Relaxed crystal structures

HfZr2B6 (P6/mmm), relaxed in r2SCAN:
{"group": "P6/mmm", "cell": {"a": 5.469, "c": 3.526}, "sites": [["Hf", "1a", 0, 0, 0], ["Zr", "2c", "1/3", "2/3", 0], ["B", "6k", 0.332, 0, 0.5]]}

Zr2TiB6 (P6/mmm), relaxed in r2SCAN:
{"group": "P6/mmm", "cell": {"a": 5.41, "c": 3.46}, "sites": [["Ti", "1a", 0, 0, 0], ["Zr", "2c", "1/3", "2/3", 0], ["B", "6k", 0.328, 0, 0.5]]}
